Relaxed point defects in Hf3ZrO8 (P-1)

Each is one defect in a periodic cell, named by the atoms that it adds and removes. Nearby atoms may have rearranged, and its site needn't be the most stable one. Unless it was free, the lattice is the bulk crystal's, which may come from another functional.

Te in place of one Hf atom (Hf23O64TeZr8, charge +2), loosely relaxed in r2SCAN:
96
Lattice="1.7794 10.4583 -0.0022 -9.3587 5.2644 0.0025 -0.8717 -5.2199 10.3862" pbc="T T T"
Hf 0.415 9.41 0.143
Hf -0.475 4.11 0.228
Hf -5.581 4.164 0.212
Hf -4.587 9.316 0.232
O -2.103 0.814 0.873
O -6.334 6.021 0.925
O -1.166 5.985 0.899
O -5.464 11.234 0.895
O -7.752 12.849 1.021
O -4.454 2.503 1.258
O -9.155 5.107 1.33
O -3.999 5.132 1.322
O -8.69 7.738 1.255
O -3.513 7.72 1.252
O -8.114 10.371 1.255
O -3.155 10.369 1.335
O -6.761 3.39 1.683
O -1.622 3.392 1.701
O -5.836 8.622 1.683
O -0.657 8.628 1.701
Hf -0.9 1.501 2.376
Hf -5.102 6.755 2.378
Hf -0.029 6.761 2.38
Hf -4.203 12.023 2.427
Zr -3.342 3.72 2.812
Zr -8.425 3.764 2.836
Zr -7.54 8.918 2.834
Zr -2.431 8.96 2.829
O -2.606 1.81 3.479
O -1.697 7.046 3.469
O -6.797 7.062 3.518
O -5.931 12.289 3.477
O 0.662 5.34 3.807
O -0.225 0.134 3.883
O -4.946 2.739 3.932
O 0.203 2.719 3.925
O -4.482 5.368 3.875
O -4.016 7.975 3.942
O 1.106 7.956 3.876
O -3.581 10.593 3.877
O -7.259 4.476 4.317
O -2.143 4.463 4.294
O -6.374 9.686 4.321
O -1.24 9.677 4.308
Hf -3.779 1.101 4.984
Hf -2.901 6.335 4.973
Hf -8.025 6.368 4.99
Hf -7.13 11.572 4.957
Hf -1.319 -1.061 5.401
Hf -5.552 4.169 5.418
Hf -0.439 4.158 5.38
Hf -4.688 9.374 5.437
O -1.185 6.05 6.045
O -7.228 0.793 6.096
O -2.075 0.811 6.064
O -6.348 6.022 6.138
O -4.427 2.526 6.446
O -9.525 2.567 6.423
O -8.649 7.802 6.425
O -4.883 -0.117 6.522
O -3.99 5.142 6.527
O -3.555 7.739 6.464
O -8.232 10.398 6.51
O -9.125 5.165 6.568
O -1.664 3.45 6.847
O -2.523 -1.78 6.884
O -6.75 3.436 6.897
O -5.903 8.622 6.938
Zr -0.005 6.792 7.545
Zr -6 1.528 7.569
Zr -0.878 1.606 7.553
Zr -5.113 6.765 7.58
Hf -4.223 -1.501 8.005
Hf -8.447 3.725 7.951
Hf -3.337 3.729 7.994
Hf -7.62 9.044 8.014
O -7.697 1.906 8.712
O -2.588 1.867 8.686
O -1.714 7.09 8.673
O -6.966 7.085 8.856
O 0.118 2.927 8.99
O -0.643 -2.387 9.104
O -5.314 0.132 9.066
O -4.895 2.757 9.136
O -4.488 5.365 9.074
O 0.692 5.437 9.06
O -4.025 7.996 9.132
O -0.08 0.273 9.153
O -2.982 -0.765 9.469
O -7.242 4.509 9.525
O -2.178 4.486 9.488
O -6.365 9.73 9.477
Hf -8.879 1.145 10.179
Hf -3.751 1.093 10.163
Hf -2.895 6.365 10.164
Te -7.93 6.189 10.255

Te in place of one Hf atom (Hf23O64TeZr8), loosely relaxed in r2SCAN:
96
Lattice="1.7794 10.4583 -0.0022 -9.3587 5.2644 0.0025 -0.8717 -5.2199 10.3862" pbc="T T T"
Hf -0.448 4.144 0.208
Hf -5.581 4.165 0.223
Hf -4.689 9.387 0.229
Hf 0.439 9.378 0.223
O -2.087 0.8 0.899
O -6.315 6.047 0.89
O -1.208 6.021 0.899
O -5.444 11.272 0.904
O -8.68 7.751 1.241
O -4.462 2.5 1.258
O -4.005 5.135 1.325
O -9.117 5.15 1.298
O -3.552 7.728 1.254
O -8.25 10.386 1.335
O -3.124 10.361 1.334
O -7.794 12.974 1.28
O -6.753 3.428 1.72
O -1.648 3.401 1.673
O -5.859 8.64 1.715
O -0.734 8.637 1.717
Hf -0.879 1.535 2.386
Hf -5.09 6.764 2.358
Hf -0.02 6.752 2.386
Hf -4.241 12 2.38
Zr -8.513 3.709 2.784
Zr -3.33 3.716 2.81
Zr -7.607 8.991 2.815
Zr -2.456 8.953 2.824
O -2.603 1.805 3.476
O -6.831 7.039 3.455
O -1.724 7.036 3.485
O -5.936 12.305 3.499
O -0.295 0.043 3.79
O 0.118 2.833 3.849
O -4.924 2.733 3.949
O -4.481 5.364 3.864
O 0.651 5.378 3.869
O -4.05 7.967 3.943
O -3.593 10.599 3.866
O 1.075 7.932 3.951
O -2.17 4.444 4.329
O -7.242 4.468 4.323
O -6.393 9.683 4.324
O -1.271 9.66 4.334
Hf -3.775 1.087 4.975
Te -7.861 6.258 4.96
Hf -2.901 6.331 4.981
Hf -7.139 11.583 4.987
Hf -1.319 -1.083 5.416
Hf -5.475 4.109 5.436
Hf -0.44 4.146 5.416
Hf -4.679 9.396 5.414
O -6.217 6.042 6.028
O -7.195 0.825 6.071
O -2.07 0.807 6.061
O -1.194 6.036 6.069
O -4.874 -0.107 6.527
O -9.537 2.546 6.452
O -4.408 2.513 6.455
O -3.98 5.119 6.545
O -3.53 7.755 6.453
O -8.208 10.408 6.522
O -9.146 5.104 6.593
O -8.716 7.893 6.557
O -2.522 -1.794 6.901
O -1.681 3.44 6.888
O -6.739 3.469 6.899
O -5.866 8.684 6.909
Zr -6.005 1.541 7.578
Zr -0.875 1.546 7.567
Zr -5.089 6.804 7.621
Zr 0.01 6.765 7.565
Hf -4.213 -1.499 8.011
Hf -8.452 3.736 8.032
Hf -3.324 3.728 8.036
Hf -7.588 8.987 8.008
O -7.721 1.856 8.68
O -2.593 1.856 8.695
O -6.843 7.082 8.665
O -1.715 7.079 8.686
O -0.664 -2.477 9.131
O -5.335 0.137 9.064
O -0.212 0.129 9.087
O -4.904 2.772 9.142
O -4.446 5.378 9.083
O 0.671 5.351 9.054
O -4.012 8.004 9.135
O 0.23 2.753 9.18
O -3.015 -0.763 9.483
O -7.254 4.477 9.506
O -2.13 4.463 9.508
O -6.367 9.697 9.51
Hf -8.9 1.123 10.175
Hf -3.771 1.109 10.169
Hf -2.875 6.344 10.189
Hf -8.017 6.36 10.174

Te in place of one Hf atom (Hf23O64TeZr8, charge +1, atomic moments summing to 0.9 μB), loosely relaxed in r2SCAN:
96
Lattice="1.7794 10.4583 -0.0022 -9.3587 5.2644 0.0025 -0.8717 -5.2199 10.3862" pbc="T T T"
Hf -0.455 4.124 0.214
Hf -5.576 4.164 0.211
Hf -4.605 9.335 0.225
Hf 0.433 9.388 0.192
O -2.098 0.806 0.886
O -6.327 6.035 0.902
O -1.178 6.009 0.887
O -5.418 11.257 0.867
O -3.535 7.723 1.25
O -7.8 12.995 1.246
O -4.453 2.502 1.255
O -4.004 5.133 1.321
O -9.139 5.156 1.325
O -8.683 7.752 1.252
O -8.19 10.378 1.306
O -3.145 10.366 1.332
O -6.757 3.411 1.695
O -1.622 3.404 1.703
O -5.843 8.647 1.687
O -0.727 8.64 1.703
Hf -0.894 1.523 2.374
Hf -5.116 6.764 2.373
Hf -0.013 6.765 2.375
Hf -4.215 12.028 2.415
Zr -3.339 3.725 2.811
Zr -8.463 3.755 2.819
Zr -7.557 8.946 2.826
Zr -2.445 8.957 2.831
O -2.603 1.814 3.481
O -1.705 7.049 3.478
O -6.817 7.059 3.488
O -5.943 12.285 3.471
O 0.655 5.351 3.837
O -0.238 0.131 3.863
O -4.941 2.744 3.932
O 0.2 2.723 3.93
O -4.475 5.372 3.864
O -4.036 7.977 3.94
O 1.089 7.957 3.934
O -3.584 10.606 3.873
O -7.267 4.463 4.323
O -2.142 4.453 4.305
O -6.377 9.692 4.321
O -1.252 9.679 4.32
Hf -3.781 1.107 4.982
Hf -2.895 6.335 4.968
Hf -8.02 6.355 4.977
Hf -7.133 11.578 4.964
Hf -1.323 -1.071 5.406
Hf -5.56 4.171 5.415
Hf -0.434 4.153 5.393
Hf -4.677 9.39 5.424
O -7.213 0.819 6.081
O -2.073 0.814 6.065
O -6.313 6.049 6.083
O -1.184 6.042 6.054
O -4.422 2.529 6.445
O -9.53 2.553 6.448
O -8.645 7.784 6.434
O -3.529 7.752 6.449
O -4.876 -0.106 6.524
O -3.977 5.134 6.522
O -9.105 5.151 6.52
O -8.22 10.384 6.515
O -2.512 -1.783 6.9
O -1.635 3.447 6.878
O -6.747 3.461 6.912
O -5.872 8.659 6.918
Zr -6.002 1.544 7.57
Zr -0.872 1.559 7.558
Zr -5.089 6.769 7.562
Zr -0.002 6.768 7.561
Hf -4.22 -1.499 8.008
Hf -8.475 3.72 7.966
Hf -3.321 3.727 7.999
Hf -7.591 9.008 8.007
O -7.703 1.897 8.706
O -2.593 1.852 8.676
O -6.865 7.08 8.714
O -1.717 7.079 8.673
O -0.187 0.115 9.049
O -0.661 -2.463 9.124
O -5.326 0.137 9.062
O -4.89 2.764 9.135
O 0.177 2.835 9.067
O -4.461 5.362 9.065
O 0.682 5.382 9.056
O -4.013 7.998 9.13
O -3.008 -0.777 9.489
O -7.246 4.51 9.51
O -2.151 4.468 9.495
O -6.367 9.714 9.484
Hf -8.895 1.135 10.177
Hf -3.757 1.097 10.165
Te -7.921 6.259 10.193
Hf -2.887 6.351 10.168

Te in place of one Hf atom (Hf23O64TeZr8, charge +2), loosely relaxed in HSE06:
96
Lattice="1.7794 10.4583 -0.0022 -9.3587 5.2644 0.0025 -0.8717 -5.2199 10.3862" pbc="T T T"
Hf 0.411 9.415 0.13
Hf -0.479 4.107 0.231
Hf -5.583 4.163 0.215
Hf -4.582 9.313 0.237
O -2.106 0.809 0.871
O -6.33 6.017 0.926
O -1.167 5.97 0.908
O -5.472 11.22 0.911
O -7.757 12.818 0.97
O -8.104 10.357 1.248
O -4.459 2.503 1.26
O -9.161 5.096 1.333
O -4.003 5.13 1.325
O -8.697 7.734 1.255
O -3.515 7.719 1.253
O -3.157 10.365 1.34
O -6.755 3.392 1.697
O -1.627 3.382 1.697
O -5.829 8.615 1.691
O -0.654 8.62 1.693
Hf -0.903 1.5 2.374
Hf -5.1 6.755 2.379
Hf -0.027 6.765 2.376
Hf -4.198 12.025 2.433
Zr -3.336 3.717 2.813
Zr -8.413 3.766 2.844
Zr -7.529 8.913 2.836
Zr -2.422 8.956 2.832
O -2.601 1.82 3.483
O -6.792 7.067 3.521
O -1.688 7.056 3.471
O -5.924 12.298 3.483
O 0.673 5.341 3.802
O -0.215 0.138 3.886
O -4.933 2.739 3.931
O 0.215 2.721 3.919
O -4.473 5.367 3.877
O -3.999 7.976 3.944
O 1.118 7.96 3.866
O -3.567 10.593 3.881
O -7.257 4.482 4.32
O -2.14 4.474 4.284
O -6.372 9.689 4.323
O -1.232 9.684 4.301
Hf -3.774 1.098 4.985
Hf -2.898 6.333 4.972
Hf -8.023 6.37 4.991
Hf -7.125 11.569 4.954
Hf -1.32 -1.052 5.405
Hf -5.552 4.171 5.421
Hf -0.442 4.162 5.377
Hf -4.69 9.373 5.442
O -1.189 6.044 6.05
O -7.228 0.787 6.1
O -2.076 0.806 6.069
O -6.351 6.017 6.145
O -4.44 2.522 6.446
O -9.533 2.571 6.42
O -8.661 7.807 6.415
O -4.891 -0.12 6.524
O -4 5.143 6.53
O -3.57 7.734 6.468
O -8.242 10.402 6.508
O -9.133 5.168 6.576
O -1.681 3.442 6.828
O -2.528 -1.789 6.878
O -6.75 3.428 6.898
O -5.91 8.608 6.942
Zr -0.007 6.8 7.541
Zr -6.004 1.528 7.568
Zr -0.876 1.625 7.555
Zr -5.121 6.766 7.582
Hf -8.444 3.723 7.949
Hf -4.223 -1.504 8.006
Hf -3.341 3.725 7.993
Hf -7.628 9.049 8.017
O -7.698 1.903 8.704
O -2.587 1.871 8.685
O -1.71 7.096 8.674
O 0.08 2.986 8.939
O -7.002 7.077 8.883
O -0.637 -2.375 9.1
O -5.308 0.131 9.065
O -4.888 2.753 9.137
O -4.491 5.368 9.075
O 0.702 5.456 9.058
O -4.021 7.993 9.131
O -0.063 0.31 9.167
O -2.98 -0.763 9.468
O -7.246 4.495 9.541
O -2.187 4.497 9.482
O -6.367 9.735 9.479
Hf -8.872 1.144 10.179
Hf -3.747 1.087 10.161
Hf -2.897 6.365 10.16
Te -7.927 6.159 10.273

Te in place of one Hf atom (Hf23O64TeZr8, charge +1, atomic moments summing to 0.9 μB), loosely relaxed in HSE06:
96
Lattice="1.7794 10.4583 -0.0022 -9.3587 5.2644 0.0025 -0.8717 -5.2199 10.3862" pbc="T T T"
Hf -0.457 4.128 0.215
Hf -5.579 4.166 0.212
Hf -4.601 9.334 0.227
Hf 0.432 9.388 0.19
O -2.099 0.802 0.884
O -6.325 6.032 0.903
O -1.176 6.004 0.888
O -5.426 11.252 0.868
O -7.801 12.992 1.238
O -4.458 2.503 1.255
O -4.008 5.132 1.323
O -9.144 5.154 1.326
O -3.541 7.723 1.252
O -8.689 7.753 1.252
O -8.188 10.375 1.302
O -3.151 10.365 1.336
O -6.757 3.409 1.697
O -1.625 3.401 1.701
O -5.843 8.644 1.688
O -0.728 8.637 1.702
Hf -0.897 1.524 2.373
Hf -5.117 6.765 2.374
Hf -0.011 6.769 2.371
Hf -4.214 12.033 2.417
Zr -8.458 3.75 2.815
Zr -3.334 3.722 2.81
Zr -7.551 8.944 2.824
Zr -2.438 8.954 2.83
O -2.601 1.823 3.482
O -6.815 7.068 3.491
O -1.7 7.057 3.479
O -5.939 12.293 3.474
O 0.664 5.351 3.834
O -0.228 0.131 3.862
O -4.93 2.746 3.932
O 0.211 2.726 3.928
O -4.467 5.372 3.863
O -4.023 7.979 3.94
O 1.1 7.96 3.932
O -3.574 10.606 3.873
O -7.267 4.469 4.318
O -2.141 4.459 4.3
O -6.376 9.696 4.318
O -1.251 9.684 4.315
Hf -3.777 1.104 4.982
Hf -2.892 6.331 4.968
Hf -8.017 6.353 4.977
Hf -7.13 11.575 4.964
Hf -1.327 -1.068 5.405
Hf -5.564 4.175 5.414
Hf -0.438 4.155 5.392
Hf -4.681 9.39 5.425
O -7.215 0.812 6.087
O -2.073 0.809 6.069
O -6.316 6.043 6.091
O -1.186 6.037 6.057
O -4.434 2.527 6.445
O -9.54 2.551 6.449
O -8.656 7.782 6.433
O -4.885 -0.107 6.525
O -3.988 5.134 6.524
O -9.114 5.151 6.522
O -3.542 7.748 6.451
O -8.23 10.384 6.515
O -2.515 -1.792 6.897
O -1.64 3.439 6.874
O -6.75 3.453 6.911
O -5.877 8.648 6.919
Zr -6.006 1.546 7.571
Zr -0.876 1.565 7.56
Zr -5.096 6.77 7.565
Zr -0.007 6.771 7.561
Hf -4.219 -1.502 8.008
Hf -8.475 3.719 7.964
Hf -3.321 3.724 8.001
Hf -7.595 9.007 8.009
O -7.701 1.902 8.706
O -2.591 1.855 8.675
O -6.871 7.078 8.728
O -1.714 7.082 8.672
O -0.654 -2.462 9.122
O -5.321 0.138 9.06
O -0.172 0.124 9.052
O -4.885 2.762 9.135
O 0.179 2.84 9.06
O -4.459 5.364 9.064
O 0.687 5.387 9.054
O -4.008 7.997 9.129
O -3.007 -0.773 9.487
O -7.249 4.517 9.516
O -2.153 4.472 9.494
O -6.368 9.718 9.482
Hf -8.893 1.132 10.177
Hf -3.753 1.094 10.165
Te -7.921 6.252 10.196
Hf -2.886 6.349 10.165

Te in place of one Hf atom (Hf23O64TeZr8), loosely relaxed in HSE06:
96
Lattice="1.7794 10.4583 -0.0022 -9.3587 5.2644 0.0025 -0.8717 -5.2199 10.3862" pbc="T T T"
Hf -0.437 4.145 0.211
Hf -5.579 4.164 0.213
Hf -4.59 9.332 0.232
Hf 0.442 9.372 0.212
O -5.348 11.253 0.846
O -2.096 0.792 0.89
O -6.319 6.037 0.891
O -1.191 6.021 0.88
O -4.456 2.501 1.255
O -4.014 5.129 1.324
O -9.129 5.185 1.32
O -3.558 7.716 1.254
O -8.686 7.753 1.251
O -3.119 10.352 1.339
O -8.28 10.344 1.386
O -7.862 13.103 1.357
O -6.755 3.415 1.703
O -1.633 3.399 1.693
O -0.799 8.63 1.676
O -5.849 8.66 1.689
Hf -0.892 1.534 2.364
Hf -5.129 6.77 2.375
Hf 0.003 6.773 2.363
Hf -4.211 12.032 2.416
Zr -8.486 3.748 2.802
Zr -3.33 3.723 2.807
Zr -2.439 8.95 2.833
Zr -7.572 8.962 2.826
O -2.599 1.824 3.483
O -6.827 7.062 3.476
O -1.699 7.058 3.49
O -5.947 12.285 3.462
O -0.235 0.131 3.849
O 0.204 2.73 3.928
O -4.925 2.751 3.933
O -4.463 5.375 3.858
O 0.659 5.366 3.879
O -4.035 7.978 3.941
O -3.573 10.615 3.875
O 1.096 7.96 3.979
O -7.269 4.463 4.324
O -2.137 4.458 4.298
O -6.377 9.701 4.319
O -1.251 9.686 4.323
Hf -3.769 1.107 4.985
Hf -8.016 6.347 4.971
Hf -2.888 6.33 4.963
Hf -7.132 11.583 4.969
Hf -1.326 -1.068 5.416
Hf -5.569 4.176 5.412
Hf -0.435 4.154 5.4
Hf -4.678 9.4 5.419
O -7.205 0.825 6.079
O -2.068 0.81 6.072
O -1.19 6.031 6.07
O -6.298 6.057 6.065
O -4.434 2.527 6.444
O -8.648 7.779 6.43
O -3.525 7.755 6.442
O -4.88 -0.102 6.528
O -9.543 2.546 6.471
O -9.093 5.149 6.49
O -3.981 5.131 6.518
O -8.226 10.383 6.527
O -2.511 -1.792 6.909
O -1.643 3.432 6.867
O -6.75 3.461 6.911
O -5.858 8.668 6.907
Zr -5.076 6.776 7.548
Zr -0.861 1.546 7.579
Zr -6.007 1.554 7.572
Zr -0.004 6.762 7.576
Hf -4.216 -1.497 8.015
Hf -8.495 3.714 7.969
Hf -3.31 3.721 7.999
Hf -7.589 9.002 8.004
O -2.593 1.846 8.668
O -7.704 1.893 8.699
O -6.827 7.079 8.663
O -1.717 7.078 8.675
O -0.25 0.035 8.978
O 0.165 2.862 9.034
O -0.658 -2.501 9.139
O -5.333 0.14 9.057
O -4.877 2.761 9.134
O -4.448 5.363 9.055
O 0.69 5.379 9.058
O -4.004 7.996 9.128
O -3.03 -0.779 9.504
O -7.226 4.496 9.492
O -2.149 4.465 9.493
O -6.371 9.703 9.49
Hf -8.902 1.131 10.177
Hf -3.755 1.093 10.164
Te -7.847 6.26 10.152
Hf -2.882 6.336 10.171
